Relaxed structures: bilayer TaNiTe2

The layers stand free in vacuum.

One layer alone (4 Ni, 4 Ta and 8 Te atoms), relaxed in r2SCAN+rVV10:
16
Lattice="6.2324 0 0 0 7.878 0 0 0 27" pbc="T T F"
Te 1.558 1.969 14.858
Te 1.558 5.908 14.858
Te 4.665 0 15.529
Te 4.684 3.939 15.529
Ni 0.899 0 16.333
Ni 2.217 3.939 16.333
Ta 3.116 1.622 17.18
Ta 0 2.317 17.18
Ta 0 5.561 17.18
Ta 3.116 6.256 17.18
Ni 5.335 0 18.029
Ni 4.013 3.939 18.029
Te 1.569 0 18.832
Te 1.548 3.939 18.832
Te 4.674 1.969 19.503
Te 4.674 5.908 19.503
